Relaxed point defects in GeTi3O8 (P2/m)

Each is one defect in a periodic cell, named by the atoms that it adds and removes. Nearby atoms may have rearranged, and its site needn't be the most stable one. Unless it was free, the lattice is the bulk crystal's, which may come from another functional.

One Ti vacancy (Ge8O64Ti23, charge -4), loosely relaxed in r2SCAN:
95
Lattice="0.0444 5.8541 -9.1114 -0.0444 5.8541 9.1114 9.1264 5.8541 0.0034" pbc="T T T"
Ge 0.047 5.854 -9.109
O 1.358 5.854 -7.745
Ti 2.321 7.31 -6.873
Ti 6.925 10.229 -6.828
O 3.164 5.853 -5.929
O 3.14 8.81 -5.89
O 7.82 11.708 -5.914
O 5.463 7.324 -5.476
O 5.472 10.254 -5.462
O 0.896 4.391 -5.414
O 0.895 7.317 -5.413
Ge 0.023 2.933 -4.557
Ge 0.022 5.853 -4.556
Ge 0.022 8.775 -4.556
Ti 4.588 8.78 -4.555
O 8.276 10.245 -3.696
O 8.277 13.17 -3.696
O 3.701 7.308 -3.648
O 3.71 10.238 -3.636
O 1.352 2.939 -3.197
O 1.353 5.854 -3.196
O 1.351 8.77 -3.197
O 6.032 8.752 -3.221
O 6.007 11.708 -3.18
Ti 2.247 4.375 -2.284
Ti 2.249 7.333 -2.283
Ti 6.876 7.325 -2.252
Ti 6.85 10.249 -2.233
Ti 2.29 10.285 -2.231
Ti 6.847 13.164 -2.232
O 3.136 2.945 -1.389
O 3.134 5.855 -1.393
O 3.136 8.763 -1.389
O 7.845 8.755 -1.376
O 3.086 11.707 -1.432
O 7.814 11.707 -1.364
O 7.845 14.662 -1.377
O 5.537 10.091 -0.986
O 5.538 13.326 -0.984
O 0.879 4.395 -0.855
O 5.474 4.418 -0.921
O 0.878 7.313 -0.855
O 5.474 7.291 -0.92
O 0.888 1.465 -0.838
O 0.888 10.244 -0.838
Ge 0.001 2.927 -0.001
Ge 0 5.854 -0.004
Ti 4.567 5.852 -0.002
Ge 0.002 8.781 -0.002
Ti 4.563 8.933 0.004
Ti 4.559 14.482 0.004
O 8.242 10.242 0.839
O 8.242 13.174 0.839
O 3.655 4.415 0.92
O 3.655 7.291 0.921
O 8.25 7.313 0.856
O 8.25 16.102 0.856
O 3.59 10.094 0.987
O 3.59 13.321 0.987
O 1.284 2.953 1.378
O 1.3 5.854 1.366
O 5.993 5.854 1.395
O 1.283 8.756 1.378
O 5.993 8.764 1.391
O 6.042 11.708 1.431
O 5.993 14.653 1.392
Ti 2.276 10.249 2.236
Ti 6.839 10.29 2.23
Ti 6.838 13.126 2.23
Ti 2.251 4.382 2.256
Ti 2.254 7.326 2.254
Ti 6.881 7.332 2.285
O 3.106 5.855 3.198
O 3.096 8.753 3.222
O 7.777 8.77 3.198
O 7.787 11.708 3.208
O 7.776 14.645 3.196
O 5.427 7.308 3.649
O 5.418 10.238 3.636
O 0.849 4.392 3.695
O 0.849 7.318 3.695
Ge -0.021 5.856 4.555
Ti 4.532 5.853 4.562
Ti 4.542 8.78 4.556
Ti 4.554 11.708 4.551
O 8.235 10.246 5.417
O 8.235 13.171 5.418
O 3.666 7.323 5.476
O 3.658 10.254 5.463
O 1.298 5.853 5.906
O 5.988 8.81 5.891
O 5.978 11.709 5.913
Ti 2.246 7.273 6.88
Ti 6.831 10.235 6.859
O 7.785 11.708 7.747

One Ge vacancy (Ge7O64Ti24, charge -4), loosely relaxed in r2SCAN:
95
Lattice="0.0444 5.8541 -9.1114 -0.0444 5.8541 9.1114 9.1264 5.8541 0.0034" pbc="T T T"
O 1.424 5.854 -7.685
Ti 2.218 7.269 -6.877
Ti 7.015 10.246 -6.93
O 3.176 5.855 -5.93
O 3.167 8.791 -5.94
O 7.822 11.709 -5.911
O 5.482 7.311 -5.456
O 5.476 10.245 -5.459
O 0.871 4.388 -5.435
O 0.871 7.322 -5.435
Ge 0.022 2.928 -4.557
Ti 4.585 5.856 -4.555
Ti 4.586 8.834 -4.555
Ge 9.141 11.709 -4.562
O 3.689 7.311 -3.654
O 3.697 10.245 -3.652
O 8.278 10.249 -3.697
O 8.278 13.169 -3.697
O 1.373 2.965 -3.245
O 1.352 5.855 -3.226
O 1.373 8.746 -3.245
O 6.005 8.79 -3.171
O 6.006 11.709 -3.172
Ti 2.272 4.385 -2.296
Ti 2.271 7.323 -2.296
Ti 6.882 10.228 -2.298
Ti 6.883 13.19 -2.297
Ti 6.954 7.269 -2.234
Ti 2.156 10.244 -2.18
O 3.198 2.968 -1.413
O 3.165 5.855 -1.397
O 3.197 8.742 -1.413
O 7.795 8.814 -1.365
O 3.145 11.709 -1.372
O 7.792 11.709 -1.368
O 7.794 14.604 -1.365
O 0.94 1.68 -0.928
O 0.882 4.424 -0.868
O 5.479 4.385 -0.885
O 0.881 7.288 -0.868
O 5.48 7.326 -0.885
O 0.94 10.031 -0.928
O 5.459 10.255 -0.899
O 5.459 13.164 -0.899
Ge 0.001 2.939 -0.002
Ti 4.564 2.928 0
Ge 0 5.855 -0.001
Ti 4.583 5.855 0.006
Ge 0 8.772 -0.001
Ti 4.565 8.781 0
Ti 4.544 11.709 -0.007
O 3.668 4.4 0.899
O 3.668 7.31 0.9
O 8.187 7.535 0.928
O 3.649 10.239 0.885
O 8.245 10.277 0.868
O 8.245 13.142 0.869
O 3.648 13.18 0.885
O 8.187 15.884 0.929
O 1.333 2.96 1.365
O 1.335 5.855 1.369
O 5.982 5.855 1.373
O 1.333 8.75 1.365
O 5.93 8.823 1.414
O 5.962 11.709 1.398
O 5.93 14.596 1.414
Ti 6.971 7.319 2.181
Ti 2.175 10.292 2.236
Ti 2.245 4.372 2.298
Ti 2.244 7.335 2.297
Ti 6.855 10.241 2.297
Ti 6.855 13.178 2.297
O 3.121 5.855 3.173
O 3.122 8.774 3.172
O 7.754 8.819 3.246
O 7.776 11.709 3.227
O 7.754 14.599 3.246
O 0.85 4.396 3.697
O 0.85 7.315 3.697
O 5.431 7.32 3.652
O 5.437 10.254 3.655
Ge -0.022 2.928 4.554
Ge -0.013 5.855 4.563
Ti 4.541 5.855 4.556
Ti 4.542 8.73 4.556
O 8.256 10.242 5.435
O 8.256 13.176 5.436
O 3.651 7.32 5.459
O 3.645 10.254 5.457
O 1.305 5.855 5.912
O 5.961 8.774 5.94
O 5.951 11.709 5.93
Ti 2.112 7.318 6.931
Ti 6.908 10.294 6.876
O 7.704 11.709 7.687

One interstitial O atom (Ge8O65Ti24, charge -2), loosely relaxed in r2SCAN:
97
Lattice="0.0444 5.8541 -9.1114 -0.0444 5.8541 9.1114 9.1264 5.8541 0.0034" pbc="T T T"
O 1.384 5.851 -7.749
O 5.924 8.948 -7.559
Ti 2.284 7.315 -6.817
Ti 7.036 10.231 -6.752
O 3.18 5.852 -5.932
O 3.181 8.781 -5.932
O 7.843 11.738 -5.888
O 5.499 7.317 -5.471
O 0.905 4.399 -5.402
O 0.905 7.317 -5.402
O 5.528 10.273 -5.393
Ti 4.628 8.773 -4.561
Ti 4.605 11.701 -4.567
Ge 9.128 11.744 -4.503
Ge 9.127 14.598 -4.503
O 3.722 7.317 -3.652
O 3.699 10.244 -3.65
O 8.291 10.23 -3.688
O 8.249 13.171 -3.644
O 1.354 5.883 -3.19
O 1.353 8.75 -3.19
O 6.022 8.787 -3.159
O 6.011 11.712 -3.139
Ti 2.193 4.375 -2.35
Ti 2.193 10.254 -2.349
Ti 6.931 10.256 -2.295
Ti 2.327 7.317 -2.224
Ti 6.882 7.318 -2.235
Ti 6.652 13.171 -2.026
O 4.612 13.169 -1.511
O 3.166 5.86 -1.38
O 3.166 8.773 -1.379
O 7.809 8.781 -1.351
O 3.015 3.086 -1.259
O 3.013 11.546 -1.259
O 7.797 11.712 -1.345
O 7.797 14.63 -1.344
O 0.917 1.463 -0.862
O 0.838 4.411 -0.883
O 5.482 4.356 -0.895
O 0.885 7.317 -0.855
O 5.483 7.317 -0.905
O 0.838 10.224 -0.883
O 5.483 10.277 -0.896
Ge 0.034 2.92 -0.021
Ge 0.026 5.85 -0.006
Ti 4.565 5.813 0.029
Ge 0.027 8.784 -0.005
Ti 4.564 8.82 0.029
Ge 0.033 11.714 -0.02
Ti 4.623 11.77 -0.037
O 6.114 13.17 -0.024
Ti 4.622 14.569 -0.037
O 3.687 4.384 0.911
O 3.686 7.317 0.912
O 8.283 7.317 0.855
O 3.685 10.249 0.912
O 8.278 10.242 0.872
O 3.66 13.17 0.942
O 8.376 13.171 0.943
O 8.278 16.1 0.872
O 1.364 5.837 1.346
O 1.364 8.796 1.346
O 1.339 2.928 1.363
O 6.006 5.859 1.392
O 6.006 8.774 1.392
O 5.879 11.541 1.552
Ti 6.748 13.172 2
Ti 6.854 7.317 2.226
Ti 2.244 4.38 2.289
Ti 2.248 7.316 2.265
Ti 2.244 10.252 2.289
Ti 6.991 10.257 2.359
O 3.141 5.848 3.152
O 7.798 8.75 3.224
O 3.142 8.785 3.152
O 7.798 11.728 3.178
O 7.798 14.613 3.178
O 0.859 4.382 3.709
O 0.884 7.317 3.684
O 5.454 7.316 3.662
O 5.483 10.215 3.718
Ti 4.562 8.785 4.543
Ge 0.005 5.874 4.556
Ge 0.005 8.762 4.555
Ti 4.584 11.715 4.55
O 3.579 7.317 5.365
O 8.247 10.258 5.423
O 8.249 13.171 5.418
O 3.656 10.243 5.46
O 1.347 5.87 5.921
O 1.346 8.762 5.92
O 5.966 8.775 5.971
O 5.977 11.701 5.953
Ti 6.887 10.231 6.816
Ti 2.509 7.317 6.982
O 7.764 11.708 7.76

One interstitial O atom (Ge8O65Ti24, charge -3, atomic moments summing to 0.9 μB), loosely relaxed in r2SCAN:
97
Lattice="0.0444 5.8541 -9.1114 -0.0444 5.8541 9.1114 9.1264 5.8541 0.0034" pbc="T T T"
O 1.383 5.858 -7.751
O 5.929 8.952 -7.567
Ti 2.286 7.316 -6.809
Ti 7.032 10.234 -6.755
O 3.182 5.858 -5.93
O 3.182 8.776 -5.93
O 7.837 11.739 -5.886
O 5.498 7.317 -5.479
O 0.901 4.399 -5.403
O 0.901 7.317 -5.398
O 5.523 10.266 -5.404
Ti 4.613 11.7 -4.564
Ti 4.639 8.773 -4.547
Ge 9.124 11.744 -4.503
Ge 9.125 14.598 -4.504
O 3.717 7.317 -3.65
O 3.69 10.237 -3.655
O 8.291 10.232 -3.69
O 8.248 13.171 -3.642
O 1.35 5.883 -3.187
O 1.349 8.75 -3.188
O 6.018 8.777 -3.162
O 5.988 11.688 -3.166
Ti 2.194 4.375 -2.351
Ti 2.193 10.256 -2.351
Ti 6.928 10.288 -2.279
Ti 2.325 7.317 -2.224
Ti 6.883 7.317 -2.236
Ti 6.646 13.172 -2.016
O 4.616 13.17 -1.516
O 3.164 5.859 -1.379
O 3.164 8.774 -1.379
O 3.023 3.088 -1.265
O 7.814 8.771 -1.348
O 3.022 11.545 -1.265
O 7.816 11.691 -1.326
O 7.815 14.65 -1.324
O 0.927 1.463 -0.863
O 0.848 4.403 -0.88
O 5.481 4.369 -0.896
O 0.893 7.317 -0.852
O 5.477 7.317 -0.898
O 0.847 10.232 -0.88
O 5.481 10.264 -0.895
Ge 0.034 2.916 -0.023
Ge 0.033 5.846 -0.002
Ti 4.564 5.81 0.025
Ge 0.032 8.787 -0.002
Ti 4.564 8.822 0.024
Ti 4.628 11.78 -0.04
O 6.116 13.169 -0.02
Ti 4.628 14.559 -0.04
O 3.685 4.386 0.91
O 3.683 7.316 0.913
O 8.282 7.317 0.86
O 3.684 10.247 0.91
O 8.281 10.233 0.88
O 3.659 13.17 0.938
O 8.377 13.17 0.946
O 8.281 16.109 0.88
O 1.36 5.831 1.346
O 1.36 8.801 1.345
O 1.338 2.922 1.36
O 6.006 5.859 1.391
O 6.006 8.774 1.391
O 5.883 11.536 1.545
Ti 6.745 13.171 2.003
Ti 6.854 7.317 2.225
Ti 2.251 4.38 2.286
Ti 2.255 7.317 2.27
Ti 2.251 10.251 2.286
Ti 6.988 10.253 2.355
O 3.14 5.839 3.155
O 7.792 8.748 3.225
O 3.141 8.794 3.155
O 7.797 11.728 3.176
O 7.797 14.613 3.175
O 5.447 7.316 3.648
O 0.856 4.382 3.709
O 0.88 7.318 3.684
O 5.479 10.222 3.708
Ti 4.57 8.787 4.547
Ge 0 5.871 4.557
Ge 0 8.764 4.557
Ti 4.595 11.714 4.564
O 3.572 7.317 5.36
O 8.247 10.255 5.422
O 8.25 13.171 5.414
O 3.646 10.25 5.456
O 1.345 5.87 5.92
O 1.345 8.763 5.919
O 5.943 8.798 5.943
O 5.973 11.712 5.95
Ti 6.884 10.198 6.832
Ti 2.515 7.317 6.977
O 7.77 11.718 7.763
Ge -0.011 5.864 9.089

One interstitial Ti atom (Ge8O64Ti25, charge +4), loosely relaxed in r2SCAN:
97
Lattice="0.0444 5.8541 -9.1114 -0.0444 5.8541 9.1114 9.1264 5.8541 0.0034" pbc="T T T"
O 1.368 5.858 -7.775
Ti 6.909 10.265 -6.864
Ti 2.086 7.372 -6.831
O 3.13 8.757 -5.955
O 7.808 8.793 -5.87
O 7.811 11.717 -5.901
O 3.035 5.857 -5.816
O 5.358 7.174 -5.589
O 5.465 10.249 -5.477
O 0.847 4.387 -5.419
O 0.847 7.333 -5.418
Ti 4.582 8.826 -4.592
Ge 9.144 8.772 -4.525
Ge 9.141 11.715 -4.531
Ti 4.522 5.852 -4.139
O 3.697 10.221 -3.674
O 8.288 10.25 -3.686
O 8.29 13.178 -3.682
O 3.7 7.386 -3.58
O 1.351 2.949 -3.203
O 1.371 5.859 -3.205
O 1.353 8.774 -3.204
O 6.044 8.756 -3.226
O 5.987 11.716 -3.167
O 6.024 5.861 -3.117
Ti 6.946 7.358 -2.255
Ti 2.2 10.219 -2.298
Ti 6.924 10.25 -2.336
Ti 6.917 13.191 -2.34
Ti 2.224 4.395 -2.221
Ti 2.23 7.335 -2.217
O 3.161 5.861 -1.389
O 7.797 8.803 -1.354
O 3.124 11.715 -1.439
O 7.776 11.713 -1.351
O 7.795 14.629 -1.352
O 3.104 2.903 -1.33
O 7.777 5.858 -1.329
O 3.103 8.815 -1.328
O 5.446 10.179 -0.983
O 5.448 13.24 -0.974
O 0.853 1.458 -0.889
O 0.86 4.397 -0.871
O 5.451 4.367 -0.883
O 0.858 7.324 -0.874
O 5.454 7.354 -0.881
O 0.854 10.262 -0.889
Ti 4.627 11.704 -0.42
Ge 0.004 2.918 -0.032
Ti 4.565 2.971 0.037
Ge 0.008 5.86 -0.026
Ti 4.575 5.867 -0.017
Ge 9.112 5.858 -0.01
Ge 0.004 8.804 -0.032
Ti 4.563 8.754 0.054
O 3.682 4.396 0.922
O 3.68 7.323 0.924
O 8.269 7.332 0.873
O 8.301 10.241 0.863
O 8.301 13.187 0.861
O 8.267 16.095 0.874
O 3.798 10.403 1.026
O 3.789 13.028 1.033
O 1.34 2.939 1.313
O 1.337 5.864 1.345
O 1.341 8.782 1.311
O 6.112 11.712 1.26
O 5.998 5.861 1.377
O 6.013 8.816 1.398
O 6.017 14.612 1.399
Ti 2.239 4.41 2.309
Ti 2.218 7.295 2.297
Ti 6.885 7.294 2.257
Ti 2.063 10.187 2.292
Ti 7.041 10.187 2.264
Ti 4.551 11.744 2.277
Ti 7.061 13.227 2.274
O 3.105 5.861 3.178
O 3.092 8.816 3.156
O 7.762 8.781 3.245
O 7.78 11.712 3.218
O 5.307 10.402 3.528
O 5.423 7.324 3.63
O 0.836 4.386 3.682
O 0.835 7.333 3.683
Ti 4.54 8.757 4.499
Ge -0.009 5.858 4.565
Ti 4.528 5.871 4.572
Ge 9.099 8.802 4.587
O 3.65 7.354 5.436
O 8.249 10.261 5.444
O 8.251 13.166 5.444
O 3.657 10.18 5.537
O 1.327 5.858 5.884
O 5.999 8.816 5.884
Ti 2.158 7.358 6.81
Ti 6.904 10.22 6.853

One interstitial Ti atom (Ge8O64Ti25, charge +3, atomic moments summing to 0.9 μB), loosely relaxed in r2SCAN:
97
Lattice="0.0444 5.8541 -9.1114 -0.0444 5.8541 9.1114 9.1264 5.8541 0.0034" pbc="T T T"
O 1.361 5.858 -7.783
Ti 6.916 10.265 -6.864
Ti 2.103 7.369 -6.831
O 3.132 8.765 -5.947
O 7.815 8.798 -5.873
O 7.817 11.715 -5.902
O 3.001 5.858 -5.813
O 5.386 7.208 -5.586
O 5.472 10.256 -5.484
O 0.848 4.384 -5.415
O 0.848 7.336 -5.415
Ti 4.592 8.819 -4.601
Ge 9.144 8.773 -4.521
Ge 9.14 11.715 -4.53
Ti 4.505 5.859 -4.218
O 3.701 10.222 -3.672
O 8.288 10.252 -3.679
O 8.289 13.177 -3.678
O 3.702 7.392 -3.583
O 1.355 2.94 -3.201
O 1.374 5.861 -3.207
O 1.356 8.781 -3.201
O 6.044 8.762 -3.228
O 5.994 11.715 -3.167
O 6.008 5.86 -3.129
Ti 6.923 7.346 -2.267
Ti 2.224 10.231 -2.29
Ti 6.918 10.247 -2.323
Ti 6.911 13.194 -2.329
Ti 2.229 4.392 -2.233
Ti 2.235 7.339 -2.227
O 3.154 5.86 -1.389
O 7.793 8.794 -1.356
O 3.139 11.714 -1.428
O 7.792 14.636 -1.355
O 3.104 2.908 -1.329
O 7.776 5.86 -1.336
O 3.104 8.813 -1.327
O 7.774 11.715 -1.349
O 5.445 10.178 -0.974
O 5.446 13.246 -0.97
O 0.857 1.46 -0.889
O 0.86 4.398 -0.877
O 5.446 4.367 -0.884
O 0.859 7.324 -0.877
O 5.449 7.351 -0.884
O 0.857 10.261 -0.89
Ti 4.643 11.711 -0.339
Ge 0.004 2.918 -0.036
Ti 4.556 2.964 0.045
Ge 0.008 5.86 -0.026
Ti 4.571 5.863 -0.021
Ge 9.111 5.86 -0.019
Ge 0.002 8.803 -0.034
Ti 4.56 8.756 0.056
O 3.676 4.402 0.927
O 3.675 7.315 0.927
O 8.269 7.331 0.868
O 8.3 10.238 0.858
O 8.3 13.19 0.858
O 8.267 16.098 0.867
O 3.767 10.366 1.028
O 3.761 13.062 1.032
O 1.332 2.944 1.316
O 1.331 5.861 1.346
O 1.333 8.777 1.314
O 6.147 11.712 1.257
O 5.999 5.861 1.373
O 6.015 8.806 1.391
O 6.015 14.62 1.392
Ti 2.233 4.41 2.308
Ti 2.219 7.298 2.299
Ti 6.885 7.298 2.256
Ti 2.067 10.197 2.288
Ti 7.036 10.197 2.268
Ti 4.551 11.725 2.277
Ti 7.045 13.223 2.273
O 3.105 5.861 3.182
O 3.09 8.807 3.163
O 7.77 8.776 3.241
O 7.786 11.712 3.226
O 5.337 10.365 3.526
O 5.428 7.315 3.627
O 0.836 4.389 3.688
O 0.835 7.332 3.688
Ti 4.543 8.756 4.499
Ge -0.007 5.86 4.573
Ti 4.532 5.864 4.577
Ge 9.101 8.802 4.59
O 3.655 7.35 5.439
O 8.247 10.261 5.445
O 8.246 13.168 5.443
O 3.658 10.179 5.527
O 1.327 5.86 5.891
O 5.998 8.814 5.882
Ti 2.18 7.345 6.821
Ti 6.881 10.232 6.845

One interstitial Ge atom (Ge9O64Ti24, charge +4), loosely relaxed in r2SCAN:
97
Lattice="0.0444 5.8541 -9.1114 -0.0444 5.8541 9.1114 9.1264 5.8541 0.0034" pbc="T T T"
Ti 4.61 8.809 -9.061
O 1.356 5.853 -7.78
Ti 6.919 10.269 -6.865
Ti 2.095 7.373 -6.839
O 3.129 8.747 -5.972
O 3.082 5.852 -5.862
O 7.81 8.785 -5.876
O 7.817 11.707 -5.911
O 5.334 7.145 -5.624
O 5.466 10.245 -5.49
O 0.86 4.384 -5.421
O 0.86 7.321 -5.421
Ti 4.574 8.812 -4.621
Ge 9.145 8.764 -4.528
Ge 9.141 11.707 -4.534
Ti 4.515 5.851 -4.167
O 3.689 10.207 -3.691
O 8.286 10.243 -3.696
O 8.286 13.17 -3.696
O 3.696 7.384 -3.591
O 1.349 2.939 -3.204
O 1.372 5.852 -3.208
O 6.036 8.744 -3.246
O 1.35 8.765 -3.204
O 5.977 11.707 -3.174
Ti 6.91 13.181 -2.352
Ti 6.934 7.345 -2.267
Ti 2.202 10.213 -2.304
Ti 6.912 10.234 -2.349
Ti 2.229 4.381 -2.223
Ti 2.229 7.323 -2.222
O 3.162 5.852 -1.397
O 7.791 8.794 -1.369
O 3.133 11.706 -1.449
O 7.768 11.707 -1.368
O 7.791 14.62 -1.369
O 3.103 2.893 -1.328
O 7.773 5.853 -1.342
O 3.102 8.812 -1.329
O 5.446 10.175 -0.983
O 5.446 13.239 -0.983
O 0.853 1.451 -0.894
O 0.854 4.39 -0.878
O 5.451 4.353 -0.884
O 0.853 7.315 -0.877
O 5.451 7.353 -0.883
O 0.852 10.254 -0.894
Ti 4.625 11.708 -0.407
Ti 4.573 5.853 -0.022
Ge 9.122 8.765 -0.041
Ge 9.125 11.706 -0.034
Ge 9.121 14.649 -0.041
Ti 4.565 8.752 0.052
O 8.28 10.238 0.849
O 8.28 13.175 0.849
O 3.678 4.39 0.916
O 3.677 7.315 0.915
O 8.26 7.327 0.86
O 8.26 16.087 0.86
O 3.807 10.415 1.048
O 3.806 12.998 1.048
O 1.332 2.929 1.304
O 1.325 5.852 1.338
O 1.331 8.776 1.305
O 6.063 11.706 1.289
O 5.997 5.853 1.37
O 6.011 8.808 1.397
O 6.011 14.607 1.397
Ti 6.874 7.295 2.246
Ti 2.225 4.415 2.292
Ti 2.226 7.296 2.295
Ti 2.044 10.194 2.269
Ti 7.047 10.188 2.269
Ge 4.548 11.707 2.266
Ti 7.043 13.228 2.27
O 3.085 8.812 3.138
O 3.101 5.853 3.166
O 7.765 8.774 3.236
O 7.786 11.707 3.206
O 5.29 10.416 3.488
O 5.421 7.315 3.621
O 0.838 4.377 3.678
O 0.838 7.328 3.678
Ti 4.528 8.748 4.487
Ge -0.008 5.852 4.56
Ti 4.528 5.852 4.561
Ge 9.102 8.795 4.583
O 3.645 7.353 5.421
O 8.245 10.255 5.433
O 8.244 13.158 5.433
O 3.652 10.176 5.521
O 1.324 5.853 5.882
O 5.993 8.815 5.865
O 5.965 11.707 5.985
Ti 2.16 7.347 6.807
Ti 6.891 10.215 6.843
Ge 9.063 11.707 9.088

One interstitial Ge atom (Ge9O64Ti24, charge +2), loosely relaxed in r2SCAN:
97
Lattice="0.0444 5.8541 -9.1114 -0.0444 5.8541 9.1114 9.1264 5.8541 0.0034" pbc="T T T"
Ti 4.606 8.782 -9.099
Ge 9.165 11.708 -9.096
O 1.353 5.854 -7.719
O 5.96 8.837 -7.675
Ti 2.242 7.301 -6.804
Ti 6.96 10.27 -6.802
O 3.188 5.853 -5.936
O 3.201 8.733 -5.915
O 7.794 8.814 -5.877
O 7.824 11.708 -5.875
O 5.504 7.297 -5.411
O 5.488 10.236 -5.43
O 0.918 4.432 -5.323
O 0.918 7.276 -5.323
Ti 4.576 5.853 -4.543
Ti 4.581 8.842 -4.542
Ge 9.146 8.781 -4.54
Ti 4.579 11.708 -4.535
Ge 9.109 11.708 -4.474
Ge 9.146 14.635 -4.539
O 3.659 7.299 -3.672
O 8.238 10.218 -3.674
O 8.238 13.198 -3.674
O 3.673 10.232 -3.649
O 5.962 8.735 -3.169
O 1.371 8.814 -3.204
O 5.921 11.708 -3.167
O 5.973 5.854 -3.146
O 1.13 5.854 -2.872
Ti 2.418 4.29 -2.287
Ti 6.918 7.3 -2.282
Ti 2.421 7.416 -2.285
Ti 6.79 10.202 -2.308
Ti 2.203 10.271 -2.279
Ti 6.789 13.214 -2.309
O 7.704 11.708 -1.544
O 3.114 5.854 -1.37
O 3.204 8.837 -1.405
O 7.786 8.761 -1.373
O 3.151 11.708 -1.393
O 7.786 14.655 -1.372
Ge 0.308 5.854 -1.104
O 0.961 4.146 -0.944
O 5.456 4.394 -0.89
O 5.455 7.314 -0.89
O 0.961 7.563 -0.944
O 5.476 10.24 -0.869
O 5.475 13.177 -0.869
O 0.879 1.429 -0.843
O 0.879 10.279 -0.843
Ti 4.601 5.854 0.018
Ge 9.123 8.72 0.015
Ti 4.562 8.781 0.013
Ti 4.514 11.708 0.021
Ge 9.122 14.696 0.016
O 3.645 4.387 0.9
O 3.644 7.32 0.899
O 8.239 7.284 0.872
O 3.663 10.25 0.922
O 3.664 13.166 0.922
O 8.238 16.132 0.872
O 8.16 9.999 0.974
O 8.159 13.417 0.974
Ge 8.812 11.708 1.133
O 1.334 2.906 1.4
O 5.968 5.854 1.425
O 5.916 8.725 1.437
O 1.333 8.801 1.4
O 6.008 11.708 1.399
O 1.416 5.853 1.572
Ti 2.33 4.348 2.337
Ti 6.915 7.288 2.309
Ti 2.332 7.357 2.339
Ti 6.702 10.144 2.317
Ti 2.196 10.258 2.307
Ti 6.7 13.269 2.316
O 7.992 11.708 2.901
O 3.196 5.853 3.2
O 7.749 8.748 3.234
O 3.158 8.828 3.196
O 0.882 4.364 3.703
O 0.882 7.344 3.703
O 5.444 7.326 3.681
O 5.459 10.265 3.7
Ge 0.011 5.854 4.503
Ti 4.537 8.72 4.569
O 3.615 10.262 5.44
O 8.202 10.286 5.352
O 8.202 13.131 5.352
O 3.629 7.33 5.462
O 1.296 5.854 5.904
O 1.327 8.748 5.907
O 5.918 8.828 5.941
Ti 2.16 7.289 6.834
Ti 6.875 10.261 6.83
O 3.158 8.725 7.707
O 7.765 11.708 7.747

O in place of one Ti atom (Ge8O65Ti23, charge -2), loosely relaxed in r2SCAN:
96
Lattice="0.0444 5.8541 -9.1114 -0.0444 5.8541 9.1114 9.1264 5.8541 0.0034" pbc="T T T"
O 3.65 7.652 -8.014
O 1.342 5.867 -7.73
Ti 2.31 7.312 -6.842
Ti 6.936 10.22 -6.81
O 7.827 11.713 -5.904
O 3.103 8.834 -5.838
O 5.451 7.327 -5.483
O 5.464 10.249 -5.464
O 0.893 4.392 -5.396
O 0.895 7.314 -5.395
Ti 4.577 8.776 -4.562
Ge 9.127 11.729 -4.519
O 3.686 7.288 -3.659
O 8.297 10.227 -3.698
O 8.259 13.177 -3.686
O 3.692 10.248 -3.627
O 1.349 5.83 -3.189
O 1.33 8.743 -3.2
O 6.045 8.746 -3.233
O 6.009 11.691 -3.179
Ti 2.271 4.39 -2.263
Ti 6.915 7.324 -2.298
Ti 2.194 10.162 -2.323
Ti 6.875 10.249 -2.265
Ti 2.272 7.28 -2.248
Ti 6.823 13.151 -2.214
O 3.137 2.921 -1.387
O 3.143 5.833 -1.393
O 3.149 8.745 -1.444
O 7.87 8.735 -1.401
O 7.819 11.701 -1.373
O 7.827 14.655 -1.373
O 3.135 11.578 -1.329
O 5.576 10.047 -0.987
O 5.508 13.295 -0.97
O 0.886 4.387 -0.854
O 5.471 4.425 -0.916
O 0.882 7.31 -0.855
O 5.479 7.285 -0.946
O 0.88 10.231 -0.851
O 0.914 1.45 -0.826
Ti 4.686 8.79 -0.113
Ge 0.001 2.921 -0.001
Ge 9.123 11.703 -0.003
Ti 4.599 14.515 0.003
Ge 9.118 14.632 0.001
Ge 9.125 17.558 0.005
Ti 4.596 5.799 0.061
O 3.672 11.465 0.057
O 3.445 10.209 0.673
O 8.236 7.314 0.848
O 8.231 10.238 0.827
O 8.241 13.17 0.836
O 3.648 4.449 0.926
O 3.655 7.317 0.882
O 8.254 16.106 0.861
O 1.263 2.964 1.395
O 1.3 5.863 1.366
O 5.993 5.857 1.397
O 1.287 8.773 1.377
O 5.947 8.767 1.396
O 6.017 11.707 1.434
O 6.023 14.666 1.38
Ti 2.282 7.311 2.218
Ti 6.834 10.292 2.212
Ti 6.834 13.123 2.22
Ti 2.228 4.369 2.271
Ti 6.886 7.331 2.293
Ti 2.155 10.243 2.333
O 3.15 8.817 3.108
O 3.138 11.679 3.129
O 3.107 5.87 3.191
O 7.772 8.771 3.187
O 7.789 11.709 3.193
O 7.783 14.643 3.204
O 5.435 10.236 3.647
O 0.847 4.392 3.708
O 0.874 7.326 3.7
O 5.425 7.304 3.653
Ge -0.009 5.852 4.528
Ge 9.073 8.768 4.545
Ti 4.512 5.847 4.56
Ti 4.582 8.784 4.558
Ti 4.566 11.707 4.559
Ge 9.091 14.614 4.553
O 3.635 10.236 5.446
O 8.247 10.25 5.419
O 8.25 13.146 5.407
O 3.65 7.316 5.49
O 1.34 5.85 5.932
O 1.305 8.747 5.931
O 5.98 8.806 5.896
O 5.977 11.702 5.908
Ti 2.204 7.342 6.844
Ti 6.854 10.237 6.85
O 7.785 11.705 7.739
